Relaxed structures: Pmc21 ScAlN2(100) [wurtzite (11-20)] on F-43m CdTe(110)

4 cells of ScAlN2(100) on 4 of CdTe(110), with [01-1] along [1-1-2]; the film is strained by +3.9% and −0.7% in the plane and −1.2% along its normal. The learned potential PET-MAD placed the film on the substrate, for up to three pairs of terminations. DFT then relaxed up to 6 Å on each side of the interface, with the rest of the substrate held and the rest of the film rigid, and the same atoms of each slab alone.

The strained slab of Pmc21 ScAlN2(100) [wurtzite (11-20)] alone (48 Al, 96 N and 48 Sc atoms), relaxed in r2SCAN+rVV10:
192
Lattice="4.6152 6.5269 0 -13.8457 6.5269 0 0 0 32" pbc="T T F"
Sc -1.292 1.649 7.011
Sc -5.687 2.969 6.997
Sc 0.083 4.602 6.997
Sc -8.214 4.911 7.011
Sc -12.61 6.235 6.996
Sc -2.444 6.54 7.011
Sc -6.84 7.865 6.996
Sc -9.367 9.806 7.011
N -1.713 3.666 7.148
N -8.635 6.926 7.148
N -2.867 8.557 7.148
N -9.789 11.822 7.148
N 0.721 1.713 7.156
N -6.201 4.974 7.156
N -0.431 6.607 7.156
N -7.354 9.869 7.156
Al 1.613 2.498 8.646
N -4.441 2.764 8.59
Al -2.863 3.865 8.645
N 1.329 4.396 8.59
Al 2.906 5.497 8.644
N -3.424 5.673 8.593
Al -5.31 5.761 8.646
N -11.364 6.027 8.589
Al -9.786 7.129 8.644
N 2.345 7.306 8.592
Al 0.46 7.393 8.646
N -5.595 7.659 8.59
Al -4.017 8.76 8.644
N -10.347 8.937 8.592
N -4.578 10.568 8.592
Al -6.464 10.656 8.645
Sc -1.338 1.615 10.267
N 0.811 1.857 10.3
Sc -5.67 2.985 10.259
N -1.867 3.696 10.301
Sc 0.1 4.617 10.259
Sc -8.261 4.878 10.267
N -6.112 5.12 10.3
Sc -12.592 6.248 10.258
Sc -2.492 6.51 10.267
N -0.343 6.752 10.3
N -8.79 6.96 10.301
Sc -6.823 7.88 10.259
N -3.021 8.592 10.301
Sc -9.415 9.774 10.267
N -7.266 10.016 10.3
N -9.944 11.856 10.301
Al 1.619 2.546 11.913
N -4.462 2.8 11.913
Al -2.9 3.881 11.912
N 1.308 4.432 11.913
Al 2.869 5.513 11.912
N -3.434 5.682 11.913
Al -5.304 5.81 11.913
N -11.384 6.064 11.913
Al -9.822 7.144 11.912
N 2.335 7.314 11.913
Al 0.465 7.442 11.913
N -5.615 7.695 11.913
Al -4.053 8.776 11.912
N -10.357 8.945 11.913
N -4.587 10.577 11.913
Al -6.458 10.705 11.913
Sc -1.348 1.63 13.554
N 0.797 1.886 13.554
Sc -5.679 3.003 13.556
N -1.878 3.708 13.553
Sc 0.09 4.635 13.556
Sc -8.271 4.893 13.554
N -6.126 5.15 13.554
Sc -12.602 6.267 13.556
Sc -2.502 6.525 13.554
N -0.357 6.781 13.554
N -8.8 6.971 13.553
Sc -6.833 7.898 13.556
N -3.031 8.603 13.553
Sc -9.425 9.788 13.554
N -7.28 10.045 13.554
N -9.954 11.867 13.553
Al 1.619 2.546 15.195
N -4.462 2.8 15.195
Al -2.9 3.881 15.195
N 1.308 4.432 15.195
Al 2.869 5.513 15.195
N -3.434 5.682 15.195
Al -5.304 5.81 15.195
N -11.384 6.064 15.195
Al -9.822 7.144 15.195
N 2.335 7.314 15.195
Al 0.465 7.442 15.195
N -5.615 7.695 15.195
Al -4.053 8.776 15.195
N -10.357 8.945 15.195
N -4.587 10.577 15.195
Al -6.458 10.705 15.195
Sc -1.348 1.63 16.836
N 0.797 1.886 16.837
Sc -5.679 3.003 16.838
N -1.878 3.708 16.836
Sc 0.09 4.635 16.838
Sc -8.271 4.893 16.836
N -6.126 5.15 16.837
Sc -12.602 6.267 16.838
Sc -2.502 6.525 16.836
N -0.357 6.781 16.837
N -8.8 6.971 16.836
Sc -6.833 7.898 16.838
N -3.031 8.603 16.836
Sc -9.425 9.788 16.836
N -7.28 10.045 16.837
N -9.954 11.867 16.836
Al 1.619 2.546 18.477
N -4.462 2.8 18.477
Al -2.9 3.881 18.477
N 1.308 4.432 18.477
Al 2.869 5.513 18.477
N -3.434 5.682 18.477
Al -5.304 5.81 18.477
N -11.384 6.064 18.477
Al -9.822 7.144 18.477
N 2.335 7.314 18.477
Al 0.465 7.442 18.477
N -5.615 7.695 18.477
Al -4.053 8.776 18.477
N -10.357 8.945 18.477
N -4.587 10.577 18.477
Al -6.458 10.705 18.477
Sc -1.348 1.63 20.118
N 0.797 1.886 20.119
Sc -5.679 3.003 20.12
N -1.878 3.708 20.118
Sc 0.09 4.635 20.12
Sc -8.271 4.893 20.118
N -6.126 5.15 20.119
Sc -12.602 6.267 20.12
Sc -2.502 6.525 20.118
N -0.357 6.781 20.119
N -8.8 6.971 20.118
Sc -6.833 7.898 20.12
N -3.031 8.603 20.118
Sc -9.425 9.788 20.118
N -7.28 10.045 20.119
N -9.954 11.867 20.118
Al 1.626 2.549 21.723
Al -2.911 3.876 21.72
Al 2.858 5.508 21.72
Al -5.297 5.812 21.723
Al -9.834 7.14 21.72
Al 0.472 7.444 21.723
Al -4.065 8.771 21.72
Al -6.451 10.708 21.723
N -4.475 2.794 21.771
N 1.294 4.426 21.771
N -3.424 5.692 21.778
N -11.398 6.058 21.771
N 2.345 7.324 21.778
N -5.629 7.689 21.771
N -10.347 8.955 21.778
N -4.578 10.587 21.778
N 0.825 1.866 23.367
Sc -5.712 2.993 23.442
N -1.88 3.676 23.352
Sc 0.057 4.625 23.442
N -6.098 5.13 23.367
Sc -12.635 6.257 23.442
N -0.329 6.762 23.367
N -8.803 6.94 23.352
Sc -6.866 7.888 23.442
N -3.034 8.571 23.352
N -7.252 10.025 23.367
N -9.957 11.835 23.352
Sc -1.308 1.624 23.455
Sc -8.231 4.888 23.455
Sc -2.462 6.519 23.455
Sc -9.385 9.783 23.455
Al 1.815 2.696 24.717
Al -3.13 3.895 24.708
Al 2.639 5.527 24.708
Al -5.108 5.96 24.717
Al -10.053 7.158 24.708
Al 0.661 7.591 24.717
Al -4.284 8.79 24.708
Al -6.262 10.855 24.717
N -4.476 2.75 25.002
N 1.293 4.382 25.002
N -3.382 5.63 25.029
N -11.399 6.014 25.002
N 2.387 7.262 25.029
N -5.63 7.645 25.002
N -10.304 8.893 25.029
N -4.535 10.525 25.029

The interface (48 Al, 40 Cd, 96 N, 48 Sc and 40 Te atoms), relaxed in r2SCAN+rVV10:
272
Lattice="4.6152 6.5269 0 -13.8457 6.5269 0 0 0 56" pbc="T T F"
Te -9.233 5.041 7.455
Te -4.618 5.041 7.455
Te -0.002 5.041 7.455
Te -9.233 11.568 7.455
Cd -6.927 3.733 8.261
Cd -2.311 3.733 8.261
Cd 2.304 3.733 8.261
Cd -6.927 10.26 8.261
Cd -9.232 6.459 9.875
Cd -4.616 6.459 9.875
Cd -0.001 6.459 9.875
Cd -9.232 12.986 9.875
Te -2.31 1.579 10.003
Te -11.541 8.105 10.003
Te -6.926 8.105 10.003
Te -2.31 8.105 10.003
Cd -6.923 3.263 12.265
Cd -2.308 3.264 12.265
Cd 2.308 3.264 12.265
Te -9.23 4.895 12.265
Te -4.615 4.895 12.265
Te 0 4.895 12.265
Cd -6.923 9.79 12.265
Te -9.23 11.422 12.265
Cd 0 0 14.573
Te -2.308 1.632 14.573
Cd -9.23 6.527 14.573
Cd -4.615 6.527 14.573
Cd 0 6.527 14.573
Te -11.538 8.159 14.573
Te -6.923 8.159 14.573
Te -2.308 8.159 14.573
Cd -6.923 3.264 16.881
Cd -2.308 3.264 16.881
Cd 2.308 3.264 16.881
Te -9.23 4.895 16.881
Te -4.615 4.895 16.881
Te 0 4.895 16.881
Cd -6.923 9.79 16.881
Te -9.23 11.422 16.881
Cd 0 0 19.188
Te -2.308 1.632 19.188
Cd -9.23 6.527 19.188
Cd -4.615 6.527 19.188
Cd 0 6.527 19.188
Te -11.538 8.159 19.188
Te -6.923 8.159 19.188
Te -2.308 8.159 19.188
Cd -6.923 3.263 21.496
Cd -2.308 3.264 21.496
Cd 2.308 3.263 21.496
Te -9.23 4.895 21.496
Te -4.615 4.895 21.496
Te 0 4.895 21.496
Cd -6.923 9.79 21.496
Te -9.23 11.422 21.496
Cd 0 0 23.803
Te -2.308 1.632 23.803
Cd -9.23 6.527 23.803
Cd -4.615 6.527 23.803
Cd 0 6.527 23.803
Te -11.538 8.159 23.803
Te -6.923 8.159 23.803
Te -2.308 8.159 23.803
Cd -6.725 3.71 25.745
Cd 2.4 3.529 25.94
Te -0.225 4.573 25.957
Te -9.328 4.731 26.012
Cd -2.632 3.019 26.246
Cd -7.087 9.658 26.188
Te -9.096 11.569 26.216
Te -4.395 5.178 26.26
Te 1.914 7.302 27.915
Te -1.642 8.584 27.98
Te -6.894 7.65 28.134
Cd 0.051 0.663 28.223
Cd -9.557 6.361 28.202
Cd -4.176 7.547 28.22
Cd -0.708 5.993 28.278
Te -11.363 8.483 28.275
N -1.435 5.779 30.389
N -0.335 0.9 30.483
Al -2.17 1.216 30.542
N -7.284 4.212 30.539
N -9.443 6.262 30.451
N -3.705 7.748 30.502
N -2.548 2.998 30.568
N 3.104 4.673 30.569
Al -8.019 7.493 30.647
Al -2.285 8.979 30.582
N -8.545 9.219 30.645
Al -10.323 9.433 30.653
Al -8.977 4.555 30.849
Al -3.195 6.056 30.834
Al -1.178 4.051 30.862
Al -9.325 12.216 30.912
Sc 0.575 1.82 32.085
Sc -3.799 3.132 32.096
Sc 1.932 4.869 32.133
Sc -6.323 5.098 32.061
Sc -10.724 6.528 32.066
Sc -0.544 6.764 32.055
N 1.54 7.033 32.13
N -6.891 7.186 32.15
Sc -4.968 8.118 32.069
N -1.161 8.758 32.117
Sc -7.524 10.013 32.124
N 0.031 3.879 32.214
N -4.171 5.282 32.186
N -11.173 8.611 32.181
N -5.357 10.242 32.16
N -8.032 12.099 32.224
N -7.288 4.291 33.749
N -1.515 5.928 33.719
N -9.505 6.286 33.736
N -3.744 7.908 33.744
N -0.38 1.025 33.762
Al -2.245 1.151 33.784
N -2.573 3.024 33.782
Al -1.016 4.099 33.819
Al -9.165 4.408 33.8
N 3.2 4.666 33.776
Al -3.398 6.031 33.806
Al -7.934 7.37 33.782
Al -2.173 8.991 33.766
N -8.459 9.177 33.795
Al -10.326 9.304 33.786
Al -9.089 12.271 33.835
Sc 0.553 1.849 35.409
Sc -3.777 3.223 35.41
N 0.024 3.927 35.408
Sc 1.992 4.854 35.41
Sc -6.37 5.112 35.409
N -4.225 5.369 35.409
Sc -10.7 6.486 35.41
Sc -0.601 6.744 35.409
N 1.544 7.001 35.409
N -6.899 7.191 35.408
Sc -4.931 8.118 35.41
N -11.148 8.632 35.409
N -1.13 8.822 35.408
Sc -7.524 10.008 35.409
N -5.378 10.264 35.409
N -8.053 12.086 35.408
Al -0.998 4.1 37.05
Al -7.921 7.364 37.05
Al -2.152 8.995 37.05
Al -9.075 12.259 37.05
N -0.379 1.006 37.05
Al -2.249 1.134 37.05
N -2.56 3.019 37.05
N -7.301 4.27 37.05
Al -9.172 4.397 37.05
N 3.209 4.651 37.05
N -1.532 5.901 37.05
Al -3.403 6.029 37.05
N -9.483 6.283 37.05
N -3.714 7.915 37.05
N -8.455 9.165 37.05
Al -10.326 9.293 37.05
Sc 0.553 1.849 38.691
Sc -3.777 3.223 38.692
N 0.024 3.927 38.691
Sc 1.992 4.854 38.692
Sc -6.37 5.112 38.691
N -4.225 5.369 38.691
Sc -10.7 6.486 38.692
Sc -0.601 6.744 38.691
N 1.544 7.001 38.691
N -6.899 7.191 38.691
Sc -4.931 8.118 38.692
N -11.148 8.632 38.691
N -1.13 8.822 38.691
Sc -7.524 10.008 38.691
N -5.378 10.264 38.691
N -8.053 12.086 38.691
N -0.379 1.006 40.332
Al -2.249 1.134 40.332
N -2.56 3.019 40.332
Al -0.998 4.1 40.332
N -7.301 4.27 40.332
Al -9.172 4.397 40.332
N 3.209 4.651 40.332
N -1.532 5.901 40.332
Al -3.403 6.029 40.332
N -9.483 6.283 40.332
Al -7.921 7.364 40.332
N -3.714 7.915 40.332
Al -2.152 8.995 40.332
N -8.455 9.165 40.332
Al -10.326 9.293 40.332
Al -9.075 12.259 40.332
Sc 0.553 1.849 41.973
Sc -3.777 3.223 41.975
N 0.024 3.927 41.973
Sc 1.992 4.854 41.975
Sc -6.37 5.112 41.973
N -4.225 5.369 41.974
Sc -10.7 6.486 41.975
Sc -0.601 6.744 41.973
N 1.544 7.001 41.974
N -6.899 7.191 41.973
Sc -4.931 8.118 41.975
N -11.148 8.632 41.974
N -1.13 8.822 41.973
Sc -7.524 10.008 41.973
N -5.378 10.264 41.974
N -8.053 12.086 41.973
N -0.379 1.006 43.615
Al -2.249 1.134 43.615
N -2.56 3.019 43.615
Al -0.998 4.1 43.614
N -7.301 4.27 43.615
Al -9.172 4.397 43.615
N 3.209 4.651 43.615
N -1.532 5.901 43.615
Al -3.403 6.029 43.615
N -9.483 6.283 43.615
Al -7.921 7.364 43.614
N -3.714 7.915 43.615
Al -2.152 8.995 43.614
N -8.455 9.165 43.615
Al -10.326 9.293 43.615
Al -9.075 12.259 43.614
N 0.033 3.923 45.224
N -4.212 5.347 45.226
N 1.557 6.979 45.226
N -6.889 7.187 45.224
N -11.135 8.61 45.226
N -1.12 8.819 45.224
N -5.366 10.242 45.226
N -8.043 12.082 45.224
Sc 0.561 1.84 45.253
Sc -3.767 3.211 45.265
Sc 2.002 4.843 45.265
Sc -6.362 5.103 45.253
Sc -10.69 6.475 45.265
Sc -0.593 6.735 45.253
Sc -4.921 8.106 45.265
Sc -7.516 9.998 45.253
N -0.366 0.998 46.94
Al -2.258 1.075 46.894
N -2.541 2.982 46.946
Al -0.953 4.081 46.893
Al -9.181 4.338 46.894
N -7.288 4.262 46.94
N 3.228 4.613 46.946
N -1.519 5.893 46.94
Al -3.412 5.97 46.894
N -9.464 6.245 46.946
Al -7.876 7.344 46.893
N -3.695 7.877 46.946
Al -2.107 8.976 46.893
Al -10.335 9.234 46.894
N -8.442 9.157 46.94
Al -9.03 12.239 46.893
N 0.181 3.889 48.396
N -4.294 5.203 48.391
N 1.475 6.834 48.391
N -6.742 7.152 48.396
N -11.217 8.466 48.391
N -0.973 8.784 48.396
N -5.448 10.098 48.391
N -7.896 12.047 48.396
Sc 0.614 1.86 48.539
Sc -6.309 5.123 48.539
Sc -0.54 6.755 48.539
Sc -7.463 10.018 48.539
Sc -3.784 3.181 48.556
Sc 1.985 4.812 48.556
Sc -10.707 6.444 48.556
Sc -4.938 8.076 48.556

The strained slab of Pmc21 ScAlN2(100) [wurtzite (11-20)] alone (48 Al, 96 N and 48 Sc atoms), relaxed in r2SCAN+rVV10:
192
Lattice="4.6152 6.5269 0 -13.8457 6.5269 0 0 0 32" pbc="T T F"
N -0.325 0.963 6.97
N -2.57 2.979 7
N -7.248 4.226 6.97
N 3.198 4.611 7
N -1.479 5.859 6.971
N -9.493 6.242 7
N -3.724 7.874 7
N -8.402 9.122 6.971
Al -2.056 1.287 7.262
Al -1.217 4.122 7.274
Al -8.979 4.55 7.262
Al -3.21 6.182 7.262
Al -8.141 7.385 7.274
Al -2.372 9.017 7.274
Al -10.134 9.445 7.262
Al -9.294 12.28 7.274
Sc 0.602 1.847 8.542
Sc -6.321 5.11 8.542
Sc -0.552 6.742 8.542
Sc -7.475 10.005 8.542
Sc -3.809 3.212 8.558
N 0.025 3.9 8.647
Sc 1.959 4.845 8.558
N -4.191 5.352 8.633
Sc -10.732 6.475 8.558
N 1.578 6.985 8.632
N -6.898 7.163 8.647
Sc -4.963 8.108 8.558
N -11.114 8.615 8.633
N -1.129 8.795 8.647
N -5.345 10.248 8.632
N -8.052 12.058 8.647
N -0.361 1.032 10.228
N -2.573 3.028 10.237
N -7.284 4.296 10.228
N 3.195 4.66 10.237
N -1.515 5.928 10.229
N -9.496 6.291 10.237
N -3.728 7.923 10.237
N -8.438 9.191 10.229
Al -2.235 1.15 10.273
Al -1.008 4.106 10.276
Al -9.158 4.413 10.273
Al -3.389 6.045 10.273
Al -7.931 7.37 10.276
Al -2.162 9.001 10.276
Al -10.312 9.308 10.273
Al -9.085 12.265 10.276
Sc 0.559 1.854 11.882
Sc -3.772 3.228 11.883
N 0.03 3.932 11.881
Sc 1.998 4.859 11.883
Sc -6.364 5.117 11.882
N -4.219 5.374 11.882
Sc -10.694 6.491 11.883
Sc -0.595 6.749 11.882
N 1.55 7.006 11.882
N -6.893 7.196 11.881
Sc -4.925 8.123 11.883
N -11.141 8.637 11.882
N -1.124 8.827 11.881
Sc -7.518 10.012 11.882
N -5.372 10.269 11.882
N -8.047 12.091 11.881
N -0.373 1.011 13.523
Al -2.243 1.139 13.523
N -2.554 3.024 13.523
Al -0.992 4.105 13.523
N -7.295 4.275 13.523
Al -9.166 4.402 13.523
N 3.215 4.656 13.523
N -1.526 5.906 13.523
Al -3.397 6.034 13.523
N -9.477 6.288 13.523
Al -7.915 7.368 13.523
N -3.708 7.92 13.523
Al -2.146 9 13.523
N -8.449 9.17 13.523
Al -10.32 9.298 13.523
Al -9.069 12.264 13.523
Sc 0.559 1.854 15.164
Sc -3.772 3.228 15.165
N 0.03 3.932 15.164
Sc 1.998 4.859 15.165
Sc -6.364 5.117 15.164
N -4.219 5.374 15.165
Sc -10.694 6.491 15.165
Sc -0.595 6.749 15.164
N 1.55 7.006 15.165
N -6.893 7.196 15.164
Sc -4.925 8.123 15.165
N -11.141 8.637 15.165
N -1.124 8.827 15.164
Sc -7.518 10.012 15.164
N -5.372 10.269 15.165
N -8.047 12.091 15.164
N -0.373 1.011 16.805
Al -2.243 1.139 16.805
N -2.554 3.024 16.805
Al -0.992 4.105 16.805
N -7.295 4.275 16.805
Al -9.166 4.402 16.805
N 3.215 4.656 16.805
N -1.526 5.906 16.805
Al -3.397 6.034 16.805
N -9.477 6.288 16.805
Al -7.915 7.368 16.805
N -3.708 7.92 16.805
Al -2.146 9 16.805
N -8.449 9.17 16.805
Al -10.32 9.298 16.805
Al -9.069 12.264 16.805
Sc 0.559 1.854 18.446
Sc -3.772 3.228 18.448
N 0.03 3.932 18.446
Sc 1.998 4.859 18.448
Sc -6.364 5.117 18.446
N -4.219 5.374 18.447
Sc -10.694 6.491 18.448
Sc -0.595 6.749 18.446
N 1.55 7.006 18.447
N -6.893 7.196 18.446
Sc -4.925 8.123 18.448
N -11.141 8.637 18.447
N -1.124 8.827 18.446
Sc -7.518 10.012 18.446
N -5.372 10.269 18.447
N -8.047 12.091 18.446
N -0.373 1.011 20.088
Al -2.243 1.139 20.088
N -2.554 3.024 20.088
Al -0.992 4.105 20.087
N -7.295 4.275 20.088
Al -9.166 4.402 20.088
N 3.215 4.656 20.088
N -1.526 5.906 20.088
Al -3.397 6.034 20.088
N -9.477 6.288 20.088
Al -7.915 7.368 20.087
N -3.708 7.92 20.088
Al -2.146 9 20.087
N -8.449 9.17 20.088
Al -10.32 9.298 20.088
Al -9.069 12.264 20.087
Sc 0.567 1.845 21.726
Sc -3.761 3.216 21.738
N 0.039 3.928 21.697
Sc 2.008 4.848 21.738
Sc -6.356 5.108 21.726
N -4.206 5.352 21.699
Sc -10.684 6.479 21.738
Sc -0.587 6.74 21.726
N 1.563 6.983 21.699
N -6.883 7.192 21.697
Sc -4.915 8.111 21.738
N -11.129 8.615 21.699
N -1.114 8.823 21.697
Sc -7.51 10.003 21.726
N -5.36 10.247 21.699
N -8.037 12.087 21.697
N -0.36 1.003 23.413
Al -2.252 1.08 23.366
N -2.535 2.987 23.419
Al -0.947 4.085 23.366
Al -9.175 4.343 23.366
N -7.283 4.267 23.413
N 3.234 4.618 23.419
N -1.514 5.898 23.413
Al -3.406 5.975 23.366
N -9.458 6.25 23.419
Al -7.87 7.349 23.366
N -3.689 7.882 23.419
Al -2.101 8.981 23.366
Al -10.329 9.239 23.366
N -8.436 9.162 23.413
Al -9.024 12.244 23.366
N 0.187 3.894 24.869
N -4.288 5.207 24.864
N 1.481 6.839 24.864
N -6.736 7.157 24.869
N -11.211 8.471 24.864
N -0.967 8.789 24.869
N -5.442 10.103 24.864
N -7.89 12.052 24.869
Sc 0.62 1.865 25.012
Sc -3.778 3.186 25.029
Sc 1.991 4.817 25.029
Sc -6.303 5.128 25.012
Sc -10.701 6.449 25.029
Sc -0.534 6.76 25.012
Sc -4.932 8.081 25.029
Sc -7.457 10.023 25.012
